Relaxed structures from a DFT study of a 4-layer stack of MoS2 in AbA BcB CaC AcA stacking; sites lettered from the bottom, anions in capitals

They can include metastable forms, forms that only their symmetry keeps from distorting, and reference structures, such as a clean host or a free molecule. Many lattices were held, and may come from another functional.

A free-standing sheet (4 Mo and 8 S atoms), relaxed in r2SCAN+rVV10:
12
Lattice="2.7463 -1.5856 0 2.7463 1.5856 0 0 0 37" pbc="T T F"
S 0 0 7.616
Mo 1.831 0 9.174
S 0 0 10.733
S 1.831 0 13.832
Mo 3.662 0 15.39
S 1.831 0 16.949
S 3.662 0 20.041
Mo 0 0 21.599
S 3.662 0 23.159
S 0 0 26.277
Mo 3.662 0 27.836
S 0 0 29.394

A free-standing sheet (4 Mo and 8 S atoms), relaxed in rev-vdW-DF2:
12
Lattice="2.7394 -1.5816 0 2.7394 1.5816 0 0 0 37" pbc="T T F"
S 0 0 7.681
Mo 1.826 0 9.252
S 0 0 10.825
S 1.826 0 13.842
Mo 3.653 0 15.413
S 1.826 0 16.986
S 3.653 0 20.002
Mo 0 0 21.573
S 3.653 0 23.147
S 0 0 26.187
Mo 3.653 0 27.76
S 0 0 29.331

A free-standing sheet (4 Mo and 8 S atoms), relaxed in optB86b-vdW:
12
Lattice="2.7376 -1.5805 0 2.7376 1.5805 0 0 0 37" pbc="T T F"
S 0 0 7.652
Mo 1.825 0 9.223
S 0 0 10.796
S 1.825 0 13.832
Mo 3.65 0 15.404
S 1.825 0 16.977
S 3.65 0 20.011
Mo 0 0 21.583
S 3.65 0 23.157
S 0 0 26.216
Mo 3.65 0 27.789
S 0 0 29.36

A free-standing sheet (4 Mo and 8 S atoms), relaxed in LDA:
12
Lattice="2.7023 -1.5602 0 2.7023 1.5602 0 0 0 37" pbc="T T F"
S 0 0 7.921
Mo 1.802 0 9.477
S 0 0 11.036
S 1.802 0 13.927
Mo 3.603 0 15.484
S 1.802 0 17.044
S 3.603 0 19.939
Mo 0 0 21.496
S 3.603 0 23.056
S 0 0 25.982
Mo 3.603 0 27.541
S 0 0 29.098
